Relaxed structures from a DFT study of In on S's site in free-standing monolayer 2H-WS2

They can include metastable forms and reference structures, such as a clean host or a free molecule. Learned potentials proposed many of the starting structures, and made any amorphous part.

A slab (InS71W36, charge -2, net moment 3 μB), relaxed in r2SCAN+rVV10:
108
Lattice="19.0199 0 0 -9.5099 16.4717 0 0 0 19" pbc="T T F"
S 0.001 1.831 7.393
S 3.183 1.829 7.431
S 15.839 1.83 7.436
S -1.59 4.582 7.439
S 1.591 4.586 7.432
S -7.922 15.55 7.442
S 7.921 15.548 7.44
S 6.343 1.831 7.483
S 9.51 1.831 7.496
S 12.68 1.831 7.485
S 4.758 4.576 7.481
S 7.928 4.576 7.497
S 11.095 4.577 7.499
S 14.263 4.576 7.483
S -3.172 7.321 7.484
S -0.001 7.323 7.477
S 3.173 7.322 7.483
S 6.341 7.322 7.497
S 9.511 7.321 7.502
S 12.681 7.321 7.499
S -4.756 10.064 7.498
S -1.585 10.067 7.491
S 1.586 10.068 7.491
S 4.757 10.064 7.497
S 7.926 10.066 7.5
S 11.096 10.067 7.501
S -6.341 12.809 7.485
S -3.169 12.81 7.492
S 0 12.81 7.493
S 3.17 12.809 7.491
S 6.342 12.81 7.486
S 9.511 12.809 7.484
S -4.752 15.552 7.476
S -1.582 15.555 7.491
S 1.583 15.556 7.491
S 4.751 15.552 7.476
W -0.004 0.04 8.961
W 3.155 0.015 9.01
W 6.335 0.001 9.042
W 12.685 0.001 9.043
W 15.866 0.011 9.012
W -1.558 2.723 8.958
W 1.563 2.729 8.953
W 4.741 2.739 9.028
W 14.279 2.741 9.031
W -3.16 5.482 9.031
W 0.003 5.468 9.01
W 3.159 5.482 9.028
W -1.587 8.229 9.044
W 1.586 8.229 9.043
W -7.928 13.738 9.032
W -4.76 13.727 9.044
W 4.759 13.728 9.044
W 7.93 13.739 9.033
W 9.51 0 9.053
W 7.92 2.744 9.053
W 11.101 2.742 9.054
W 6.338 5.489 9.052
W 9.51 5.49 9.059
W 12.686 5.488 9.053
W -4.748 8.231 9.055
W 4.751 8.231 9.054
W 7.924 8.235 9.06
W 11.096 8.235 9.061
W -6.339 10.989 9.056
W -3.168 10.981 9.054
W 0 10.979 9.052
W 3.17 10.981 9.053
W 6.34 10.988 9.055
W 9.511 10.988 9.055
W -1.585 13.726 9.052
W 1.586 13.726 9.051
S 3.107 1.832 10.569
S 6.319 1.83 10.602
S 9.509 1.829 10.612
S 12.702 1.828 10.603
S 15.914 1.831 10.57
S -1.551 4.515 10.566
S 1.555 4.517 10.567
S 4.737 4.564 10.594
S 7.92 4.572 10.615
S 11.101 4.573 10.615
S 14.284 4.564 10.598
S -3.158 7.303 10.606
S 0 7.292 10.587
S 3.16 7.302 10.603
S 6.334 7.317 10.615
S 9.51 7.32 10.62
S 12.688 7.317 10.616
S -4.753 10.065 10.614
S -1.582 10.058 10.61
S 1.584 10.058 10.609
S 4.754 10.064 10.613
S 7.926 10.072 10.616
S 11.096 10.074 10.616
S -6.349 12.83 10.606
S -3.175 12.817 10.61
S 0 12.81 10.611
S 3.176 12.815 10.609
S 6.349 12.831 10.605
S 9.51 12.832 10.6
S -7.959 15.617 10.566
S -4.778 15.569 10.588
S -1.591 15.559 10.608
S 1.591 15.559 10.608
S 4.777 15.568 10.589
S 7.958 15.613 10.57
In 0.015 1.837 11.607

A slab (InS71W36, charge +1), relaxed in HSE06:
108
Lattice="18.9535 0 0 -9.4768 16.4142 0 0 0 19" pbc="T T F"
S 0.001 1.823 7.107
S 3.157 1.845 7.202
S 15.797 1.845 7.201
S -1.596 4.546 7.201
S 1.597 4.546 7.202
S 0 7.297 7.241
S -7.916 15.493 7.202
S -4.736 15.501 7.241
S 4.737 15.501 7.241
S 7.918 15.494 7.202
S 6.317 1.833 7.26
S 9.477 1.83 7.27
S 12.638 1.833 7.26
S 4.745 4.563 7.26
S 7.899 4.562 7.276
S 11.055 4.562 7.276
S 14.209 4.563 7.26
S -3.165 7.289 7.26
S 3.166 7.288 7.26
S 6.322 7.295 7.276
S 9.477 7.295 7.281
S 12.632 7.295 7.276
S -4.743 10.027 7.27
S -1.582 10.029 7.259
S 1.583 10.029 7.259
S 4.744 10.027 7.27
S 7.9 10.028 7.276
S 11.055 10.028 7.276
S -6.326 12.763 7.26
S -3.161 12.764 7.259
S 0.001 12.766 7.26
S 3.163 12.764 7.259
S 6.327 12.764 7.26
S 9.477 12.759 7.26
S -1.578 15.506 7.259
S 1.58 15.506 7.259
W 0.001 0.071 8.706
W -1.518 2.7 8.706
W 1.518 2.699 8.706
W 3.13 0.017 8.765
W 6.309 0.005 8.81
W 9.477 0.002 8.821
W 12.646 0.005 8.81
W 15.826 0.018 8.765
W 4.719 2.738 8.808
W 7.892 2.736 8.829
W 11.063 2.736 8.829
W 14.236 2.738 8.808
W 0 5.436 8.765
W 3.151 5.452 8.808
W 6.315 5.469 8.832
W 9.477 5.47 8.838
W 12.639 5.469 8.832
W 15.803 5.452 8.808
W -4.736 8.201 8.829
W -1.579 8.196 8.81
W 1.58 8.196 8.81
W 4.736 8.201 8.829
W 7.897 8.207 8.838
W 11.057 8.207 8.838
W -6.321 10.947 8.829
W -3.16 10.941 8.821
W 0.001 10.939 8.816
W 3.161 10.941 8.821
W 6.322 10.947 8.829
W 9.477 10.946 8.832
W -4.747 13.684 8.81
W -1.582 13.68 8.816
W 1.583 13.68 8.816
W 4.748 13.684 8.81
W 7.911 13.695 8.808
W 11.044 13.694 8.808
S 3.068 1.819 10.319
S 15.888 1.82 10.319
S -1.53 4.481 10.319
S 1.531 4.481 10.319
S 0 7.256 10.349
S -4.772 15.521 10.349
S 4.773 15.522 10.349
S -7.939 15.583 10.319
S 7.941 15.584 10.319
S 6.294 1.821 10.373
S 9.477 1.821 10.384
S 12.661 1.822 10.373
S 4.722 4.549 10.377
S 14.232 4.55 10.377
S 7.892 4.555 10.392
S 11.062 4.555 10.392
S -3.145 7.275 10.373
S 3.146 7.275 10.373
S 6.312 7.292 10.392
S 9.477 7.295 10.398
S 12.643 7.292 10.392
S -4.736 10.032 10.384
S -1.577 10.021 10.373
S 1.578 10.021 10.373
S 4.737 10.032 10.384
S 7.897 10.037 10.392
S 11.058 10.037 10.392
S -6.328 12.788 10.373
S -3.166 12.773 10.373
S 0.001 12.766 10.373
S 3.167 12.773 10.373
S 6.329 12.788 10.373
S 9.477 12.786 10.377
S -1.588 15.505 10.373
S 1.59 15.505 10.373
In 0.005 1.824 11.893

A slab (InS71W36, net moment 1 μB), relaxed in HSE06:
108
Lattice="18.9535 0 0 -9.4768 16.4142 0 0 0 19" pbc="T T F"
S -0.001 1.839 7.239
S 3.189 1.828 7.296
S 15.762 1.827 7.294
S -1.59 4.561 7.313
S 1.59 4.556 7.317
S -7.921 15.508 7.33
S -4.728 15.492 7.347
S 4.73 15.493 7.348
S 7.922 15.509 7.332
S 6.329 1.826 7.359
S 9.477 1.825 7.37
S 12.624 1.826 7.358
S 4.748 4.566 7.362
S 7.901 4.565 7.378
S 11.052 4.565 7.377
S 14.204 4.567 7.359
S -3.165 7.293 7.369
S 0.001 7.288 7.362
S 3.165 7.291 7.371
S 6.322 7.301 7.385
S 9.476 7.303 7.389
S 12.631 7.301 7.383
S -4.745 10.031 7.384
S -1.581 10.024 7.375
S 1.582 10.024 7.376
S 4.745 10.03 7.386
S 7.901 10.037 7.392
S 11.052 10.037 7.391
S -6.329 12.77 7.376
S -3.16 12.758 7.371
S 0.001 12.758 7.372
S 3.161 12.758 7.373
S 6.33 12.77 7.378
S 9.477 12.773 7.382
S -1.575 15.497 7.364
S 1.576 15.496 7.364
W 0.006 0.104 8.849
W 1.58 2.67 8.809
W 17.37 2.679 8.805
W 3.152 0.016 8.876
W 6.317 0 8.913
W 12.637 0.001 8.914
W 15.803 0.018 8.877
W 4.734 2.732 8.905
W 7.897 2.735 8.929
W 11.056 2.735 8.928
W 14.218 2.733 8.903
W -0.001 5.432 8.885
W 3.156 5.451 8.911
W 6.318 5.47 8.934
W 9.476 5.473 8.941
W 12.635 5.471 8.933
W 15.797 5.453 8.908
W -4.737 8.203 8.939
W -1.579 8.192 8.926
W 1.579 8.192 8.927
W 4.737 8.202 8.941
W 7.897 8.212 8.949
W 11.056 8.212 8.948
W -3.159 10.939 8.935
W 0 10.934 8.932
W 3.16 10.939 8.936
W -6.321 10.952 8.943
W 6.321 10.952 8.945
W 9.477 10.955 8.949
W -7.907 13.705 8.927
W -4.742 13.682 8.922
W -1.58 13.675 8.926
W 1.581 13.675 8.927
W 4.743 13.683 8.924
W 7.909 13.705 8.928
W 0 16.412 8.924
S 3.111 1.811 10.439
S 15.843 1.815 10.437
S -1.553 4.467 10.423
S 1.549 4.463 10.423
S -7.924 15.595 10.442
S 7.929 15.597 10.44
S 6.305 1.82 10.474
S 9.477 1.819 10.485
S 12.649 1.821 10.474
S 4.727 4.545 10.476
S 14.225 4.547 10.473
S 7.894 4.554 10.493
S 11.06 4.554 10.493
S 0 7.25 10.466
S -3.149 7.269 10.482
S 3.148 7.268 10.484
S 6.313 7.29 10.5
S 9.477 7.295 10.504
S 12.64 7.291 10.498
S -4.737 10.031 10.496
S -1.577 10.016 10.488
S 1.578 10.016 10.489
S 4.737 10.031 10.498
S 7.897 10.041 10.506
S 11.058 10.041 10.505
S -6.324 12.793 10.488
S -3.162 12.77 10.485
S 0 12.764 10.486
S 3.163 12.771 10.486
S 6.326 12.793 10.49
S 9.477 12.796 10.495
S -4.756 15.518 10.459
S -1.585 15.503 10.479
S 1.586 15.503 10.479
S 4.758 15.519 10.46
In -0.003 1.898 11.761

A slab (InS71W36, net moment 1 μB), relaxed in HSE06:
108
Lattice="18.9535 0 0 -9.4768 16.4142 0 0 0 19" pbc="T T F"
S -0.005 1.838 7.239
S 3.184 1.83 7.3
S 15.761 1.824 7.292
S 1.588 4.547 7.324
S -1.591 4.569 7.307
S -7.917 15.503 7.326
S -4.725 15.491 7.343
S 7.924 15.511 7.335
S 6.326 1.827 7.36
S 9.475 1.825 7.37
S 12.624 1.825 7.357
S 4.744 4.564 7.366
S 7.898 4.564 7.379
S 11.049 4.565 7.375
S 14.202 4.567 7.355
S -3.166 7.296 7.365
S 0.002 7.288 7.361
S 3.164 7.287 7.375
S 6.32 7.299 7.388
S 9.474 7.302 7.389
S 12.629 7.302 7.38
S -4.744 10.032 7.38
S -1.579 10.025 7.373
S 1.584 10.023 7.377
S 4.745 10.029 7.388
S 7.899 10.036 7.392
S 11.051 10.037 7.388
S -6.328 12.768 7.373
S -3.157 12.758 7.368
S 0.004 12.758 7.371
S 3.164 12.759 7.375
S 6.331 12.771 7.379
S 9.476 12.772 7.381
S -1.573 15.497 7.363
S 1.579 15.497 7.365
S 4.734 15.494 7.351
W 0.025 0.101 8.847
W 1.571 2.656 8.818
W 17.368 2.696 8.799
W 3.155 0.011 8.874
W 6.318 -0.001 8.912
W 12.639 0.001 8.914
W 15.808 0.02 8.879
W 4.732 2.731 8.909
W 7.896 2.734 8.929
W 11.056 2.735 8.927
W 14.217 2.735 8.9
W -0.004 5.433 8.885
W 3.153 5.448 8.916
W 6.316 5.468 8.937
W 9.475 5.473 8.94
W 12.633 5.471 8.929
W 15.795 5.456 8.903
W -4.738 8.204 8.935
W -1.579 8.193 8.923
W 1.579 8.191 8.928
W 4.736 8.201 8.943
W 7.896 8.211 8.949
W 11.055 8.212 8.945
W -3.158 10.939 8.932
W 0.001 10.935 8.931
W 3.161 10.939 8.938
W -6.32 10.951 8.94
W 6.322 10.952 8.946
W 9.477 10.955 8.948
W -7.905 13.703 8.925
W -4.74 13.681 8.919
W -1.578 13.675 8.924
W 1.582 13.676 8.927
W 4.745 13.684 8.926
W 7.911 13.705 8.928
W 0.002 16.412 8.924
S 3.109 1.803 10.442
S 15.845 1.823 10.433
S -1.558 4.475 10.423
S 1.543 4.457 10.425
S -7.915 15.59 10.443
S 7.939 15.6 10.438
S 6.305 1.818 10.475
S 9.477 1.819 10.485
S 12.65 1.823 10.472
S 4.726 4.543 10.48
S 14.224 4.549 10.469
S 7.894 4.553 10.494
S 11.06 4.555 10.491
S -3.151 7.271 10.479
S -0.002 7.251 10.466
S 3.146 7.267 10.487
S 6.313 7.29 10.502
S 9.477 7.295 10.503
S 12.64 7.291 10.495
S -4.736 10.031 10.493
S -1.578 10.017 10.486
S 1.577 10.017 10.49
S 4.737 10.031 10.5
S 7.898 10.04 10.506
S 11.059 10.04 10.503
S -6.322 12.791 10.485
S -3.161 12.77 10.482
S 0.001 12.764 10.485
S 3.164 12.772 10.488
S 6.328 12.794 10.491
S 9.479 12.795 10.494
S -4.754 15.515 10.457
S -1.583 15.502 10.477
S 1.587 15.504 10.479
S 4.761 15.522 10.461
In -0.018 1.892 11.761

A slab (InS71W36, charge -1, net moment 2 μB), relaxed in HSE06:
108
Lattice="18.9535 0 0 -9.4768 16.4142 0 0 0 19" pbc="T T F"
S 0 1.824 7.36
S 3.173 1.822 7.399
S 6.323 1.825 7.448
S 12.633 1.825 7.449
S 15.781 1.823 7.4
S -1.585 4.572 7.4
S 1.585 4.573 7.399
S 4.744 4.562 7.445
S 14.212 4.561 7.447
S -3.161 7.297 7.449
S 0 7.302 7.438
S 3.163 7.298 7.447
S -6.317 12.762 7.448
S 6.317 12.762 7.447
S 9.477 12.761 7.445
S -7.89 15.491 7.399
S -4.732 15.499 7.438
S 4.733 15.499 7.438
S 7.889 15.491 7.399
S 9.478 1.825 7.46
S 7.9 4.56 7.462
S 11.056 4.559 7.463
S 6.32 7.296 7.461
S 9.478 7.294 7.467
S 12.636 7.296 7.463
S -4.739 10.03 7.46
S -1.58 10.034 7.454
S 1.58 10.034 7.453
S 4.74 10.03 7.458
S 7.898 10.029 7.461
S 11.057 10.029 7.462
S -3.157 12.764 7.454
S 0 12.766 7.456
S 3.156 12.764 7.453
S -1.576 15.501 7.453
S 1.576 15.501 7.454
W -0.001 0.023 8.914
W -1.558 2.724 8.917
W 1.56 2.724 8.914
W 3.145 0.008 8.969
W 6.315 0 9.003
W 9.477 -0.001 9.014
W 12.639 0 9.004
W 15.809 0.007 8.97
W 4.728 2.734 8.99
W 7.895 2.734 9.016
W 11.06 2.733 9.016
W 14.226 2.732 8.992
W -3.15 5.463 8.992
W 0 5.455 8.97
W 3.152 5.464 8.99
W 6.315 5.469 9.014
W 9.478 5.47 9.023
W 12.64 5.469 9.016
W -4.734 8.205 9.017
W -1.578 8.204 9.004
W 1.579 8.205 9.003
W 4.736 8.205 9.015
W 7.897 8.207 9.022
W 11.058 8.207 9.023
W -6.317 10.946 9.016
W -3.158 10.943 9.015
W 0 10.942 9.012
W 3.159 10.943 9.013
W 6.318 10.946 9.015
W 9.477 10.946 9.014
W -7.9 13.689 8.99
W -4.74 13.681 9.003
W -1.58 13.679 9.012
W 1.58 13.678 9.012
W 4.74 13.68 9.003
W 7.901 13.688 8.99
S 3.098 1.823 10.524
S 15.857 1.824 10.525
S -1.548 4.505 10.525
S 1.55 4.506 10.523
S 0.001 7.271 10.546
S -4.76 15.515 10.546
S 4.76 15.513 10.546
S -7.928 15.556 10.523
S 7.929 15.554 10.524
S 6.299 1.822 10.561
S 9.477 1.821 10.573
S 12.656 1.821 10.563
S 14.232 4.549 10.557
S 4.722 4.55 10.555
S 7.892 4.556 10.575
S 11.062 4.555 10.576
S -3.147 7.279 10.563
S 3.149 7.28 10.561
S 6.313 7.292 10.574
S 9.477 7.295 10.58
S 12.642 7.292 10.576
S -4.736 10.032 10.573
S -1.577 10.025 10.568
S 1.579 10.024 10.567
S 4.737 10.031 10.572
S 7.897 10.037 10.575
S 11.057 10.037 10.575
S -6.326 12.784 10.561
S -3.164 12.771 10.568
S 0 12.767 10.57
S 3.164 12.77 10.567
S 6.326 12.783 10.561
S 9.477 12.785 10.555
S -1.586 15.504 10.568
S 1.586 15.504 10.568
In 0.017 1.819 11.64

A slab (InS71W36, charge +1), relaxed in rev-vdW-DF2:
108
Lattice="19.0394 0 0 -9.5197 16.4886 0 0 0 19" pbc="T T F"
S 0 1.832 7.113
S 3.172 1.853 7.215
S 15.868 1.853 7.214
S -1.604 4.568 7.214
S 1.604 4.568 7.215
S -7.952 15.563 7.215
S 7.952 15.563 7.214
S 6.345 1.841 7.275
S 9.52 1.838 7.285
S 12.694 1.841 7.274
S 4.767 4.584 7.273
S 7.935 4.583 7.29
S 11.105 4.583 7.29
S 14.273 4.584 7.272
S -3.18 7.323 7.274
S 0 7.33 7.257
S 3.181 7.322 7.275
S 6.35 7.328 7.29
S 9.52 7.328 7.295
S 12.69 7.328 7.29
S -4.765 10.073 7.285
S -1.59 10.075 7.275
S 1.59 10.074 7.275
S 4.765 10.073 7.285
S 7.935 10.073 7.29
S 11.105 10.073 7.29
S -6.355 12.821 7.275
S -3.176 12.822 7.276
S 0 12.824 7.276
S 3.177 12.822 7.275
S 6.355 12.821 7.274
S 9.52 12.817 7.273
S -4.758 15.572 7.257
S -1.586 15.576 7.276
S 1.586 15.576 7.275
S 4.759 15.572 7.256
W 0 0.075 8.735
W -1.522 2.711 8.735
W 1.522 2.711 8.735
W 3.142 0.018 8.797
W 6.336 0.005 8.844
W 12.703 0.005 8.843
W 15.898 0.018 8.796
W 4.74 2.75 8.839
W 14.3 2.75 8.838
W 0 5.46 8.796
W 3.165 5.477 8.839
W 15.875 5.477 8.838
W -1.586 8.233 8.843
W 1.586 8.233 8.843
W 0 10.988 8.85
W -4.77 13.746 8.844
W -1.59 13.742 8.85
W 1.59 13.742 8.849
W 4.77 13.746 8.843
W 7.945 13.757 8.838
W 11.095 13.757 8.839
W 9.52 0.002 8.854
W 7.928 2.749 8.861
W 11.112 2.749 8.861
W 6.344 5.494 8.863
W 9.52 5.496 8.87
W 12.696 5.494 8.862
W -4.758 8.239 8.861
W 4.758 8.239 8.861
W 7.933 8.244 8.87
W 11.107 8.244 8.87
W -6.35 10.997 8.861
W -3.175 10.991 8.854
W 3.176 10.991 8.854
W 6.35 10.997 8.861
W 9.52 10.996 8.863
S 3.08 1.83 10.366
S 6.322 1.831 10.423
S 9.52 1.83 10.434
S 12.718 1.831 10.422
S 15.959 1.83 10.365
S -1.538 4.5 10.365
S 1.538 4.5 10.366
S 4.743 4.571 10.425
S 7.928 4.576 10.442
S 11.112 4.576 10.441
S 14.296 4.57 10.424
S -3.16 7.307 10.422
S 0 7.287 10.399
S 3.16 7.307 10.423
S 6.341 7.325 10.442
S 9.52 7.328 10.447
S 12.699 7.325 10.441
S -4.758 10.077 10.434
S -1.584 10.066 10.423
S 1.585 10.066 10.423
S 4.759 10.077 10.434
S 7.933 10.083 10.441
S 11.107 10.083 10.441
S -6.358 12.846 10.423
S -3.181 12.831 10.423
S 0 12.824 10.424
S 3.182 12.831 10.423
S 6.358 12.846 10.422
S 9.52 12.844 10.425
S -4.795 15.593 10.399
S -1.596 15.576 10.423
S 1.597 15.576 10.423
S 4.796 15.593 10.398
S -7.978 15.654 10.366
S 7.978 15.654 10.365
In 0.005 1.833 11.887

A slab (InS71W36, net moment 1 μB), relaxed in rev-vdW-DF2:
108
Lattice="19.0394 0 0 -9.5197 16.4886 0 0 0 19" pbc="T T F"
S 0.016 1.827 7.233
S 3.181 1.843 7.311
S 15.88 1.848 7.328
S -1.591 4.553 7.333
S 1.607 4.604 7.295
S -0.003 7.337 7.349
S 7.927 15.547 7.299
S -7.948 15.57 7.32
S 4.746 15.567 7.345
S 6.35 1.838 7.367
S 9.524 1.837 7.382
S 12.7 1.839 7.374
S 4.773 4.587 7.357
S 7.943 4.582 7.382
S 11.115 4.58 7.39
S 14.286 4.577 7.381
S -3.175 7.315 7.378
S 3.182 7.337 7.357
S 6.355 7.33 7.376
S 9.528 7.326 7.39
S 12.698 7.323 7.393
S -4.763 10.071 7.387
S -1.595 10.077 7.374
S 1.583 10.081 7.365
S 4.762 10.076 7.37
S 7.938 10.072 7.379
S 11.11 10.071 7.387
S -6.354 12.823 7.373
S -3.181 12.825 7.377
S -0.008 12.827 7.372
S 3.166 12.822 7.364
S 6.345 12.814 7.359
S 9.521 12.815 7.364
S -4.768 15.576 7.362
S -1.592 15.576 7.374
S 1.58 15.576 7.37
W 18.978 0.046 8.832
W 1.542 2.773 8.822
W 3.138 0.024 8.901
W 6.334 0.006 8.942
W 12.698 0 8.938
W -1.499 2.677 8.866
W 14.306 2.741 8.943
W 4.745 2.755 8.923
W -3.154 5.472 8.944
W 0.015 5.476 8.895
W 3.171 5.494 8.918
W 6.348 5.497 8.949
W -1.584 8.236 8.942
W 1.587 8.241 8.931
W 4.76 8.244 8.945
W -0.003 10.992 8.945
W 3.172 10.992 8.942
W 6.347 10.994 8.947
W -4.773 13.749 8.945
W -1.594 13.744 8.949
W 1.584 13.741 8.943
W 4.76 13.741 8.93
W 7.932 13.747 8.924
W 11.091 13.757 8.93
W 6.362 16.485 8.893
W 9.516 0.001 8.951
W 7.93 2.748 8.955
W 11.116 2.745 8.959
W 9.525 5.494 8.965
W 12.705 5.489 8.965
W -4.752 8.237 8.963
W 7.936 8.244 8.959
W 11.112 8.242 8.967
W -6.349 10.998 8.96
W -3.176 10.993 8.955
W 9.519 10.994 8.953
S 6.32 1.837 10.516
S 9.519 1.83 10.53
S 12.719 1.824 10.521
S 15.956 1.805 10.476
S 3.082 1.856 10.456
S -1.52 4.497 10.471
S 1.559 4.537 10.469
S 4.745 4.577 10.506
S 7.928 4.578 10.532
S 11.115 4.573 10.539
S 14.307 4.563 10.528
S -3.152 7.306 10.525
S 0.006 7.299 10.495
S 3.165 7.316 10.508
S 6.341 7.328 10.527
S 9.521 7.328 10.539
S 12.703 7.323 10.541
S -4.758 10.077 10.534
S -1.584 10.069 10.521
S 1.585 10.069 10.514
S 4.757 10.078 10.52
S 7.93 10.082 10.529
S 11.105 10.083 10.536
S -6.364 12.85 10.521
S -3.184 12.834 10.524
S -0.002 12.825 10.52
S 3.177 12.828 10.513
S 6.35 12.838 10.509
S 9.513 12.843 10.512
S -4.801 15.598 10.5
S -1.6 15.578 10.522
S 1.592 15.573 10.518
S 4.782 15.58 10.493
S 7.945 15.624 10.475
S -8.004 15.653 10.457
In 0.056 1.822 11.767

A slab (InS71W36, charge -1, net moment 2 μB), relaxed in rev-vdW-DF2:
108
Lattice="19.0394 0 0 -9.5197 16.4886 0 0 0 19" pbc="T T F"
S 0 1.832 7.344
S 3.182 1.834 7.388
S 6.348 1.834 7.431
S 9.519 1.833 7.441
S 12.691 1.834 7.43
S 15.858 1.835 7.387
S -1.593 4.587 7.387
S 1.592 4.586 7.388
S 4.762 4.582 7.43
S 7.933 4.58 7.445
S 11.105 4.58 7.444
S 14.277 4.582 7.429
S -3.176 7.33 7.43
S 0 7.333 7.42
S 3.176 7.329 7.431
S 6.347 7.329 7.445
S 9.519 7.328 7.449
S 12.692 7.329 7.444
S -4.761 10.076 7.441
S -1.587 10.079 7.434
S 1.588 10.079 7.434
S 4.761 10.076 7.441
S 7.933 10.076 7.444
S 11.107 10.076 7.444
S -6.347 12.822 7.431
S -3.172 12.823 7.434
S 0 12.825 7.436
S 3.172 12.823 7.434
S 6.347 12.822 7.431
S 9.52 12.822 7.43
S -7.931 15.565 7.388
S -4.756 15.571 7.421
S -1.584 15.572 7.434
S 1.584 15.572 7.434
S 4.757 15.57 7.42
S 7.931 15.564 7.387
W -0.001 0.035 8.925
W -1.557 2.732 8.925
W 1.557 2.73 8.925
W 3.158 0.01 8.973
W 6.343 0 9.003
W 9.52 -0.001 9.012
W 12.697 0 9.002
W 15.883 0.009 8.972
W 4.748 2.744 8.993
W 7.929 2.745 9.016
W 11.11 2.745 9.015
W 14.291 2.744 8.992
W -3.164 5.488 8.992
W -0.001 5.478 8.972
W 3.163 5.488 8.993
W 6.342 5.494 9.015
W 9.519 5.495 9.021
W 12.697 5.494 9.014
W -4.756 8.243 9.015
W -1.585 8.242 9.002
W 1.585 8.242 9.003
W 4.756 8.243 9.016
W 7.932 8.245 9.022
W 11.108 8.245 9.021
W -6.346 10.997 9.015
W -3.172 10.993 9.012
W 0 10.992 9.01
W 3.172 10.993 9.012
W 6.346 10.997 9.015
W 9.52 10.998 9.015
W -4.761 13.743 9.003
W -1.587 13.741 9.01
W 1.588 13.741 9.01
W 4.762 13.744 9.003
W -7.935 13.753 8.993
W 7.936 13.753 8.993
S 3.109 1.831 10.546
S 15.931 1.832 10.545
S -1.555 4.526 10.545
S 1.553 4.525 10.545
S -7.965 15.629 10.545
S 7.965 15.629 10.546
S 6.327 1.829 10.58
S 9.52 1.829 10.589
S 12.712 1.829 10.579
S 4.741 4.57 10.575
S 7.927 4.576 10.592
S 11.112 4.576 10.591
S 14.298 4.57 10.573
S -3.161 7.313 10.579
S 0 7.303 10.564
S 3.161 7.313 10.58
S 6.34 7.325 10.592
S 9.52 7.328 10.596
S 12.699 7.325 10.591
S -4.757 10.078 10.589
S -1.585 10.071 10.583
S 1.585 10.071 10.584
S 4.758 10.078 10.589
S 7.933 10.084 10.592
S 11.107 10.083 10.592
S -6.354 12.843 10.579
S -3.177 12.829 10.583
S 0 12.825 10.585
S 3.178 12.83 10.584
S 6.354 12.843 10.579
S 9.52 12.846 10.574
S -4.781 15.585 10.565
S -1.592 15.574 10.584
S 1.593 15.574 10.583
S 4.782 15.585 10.564
In 0 1.832 11.656
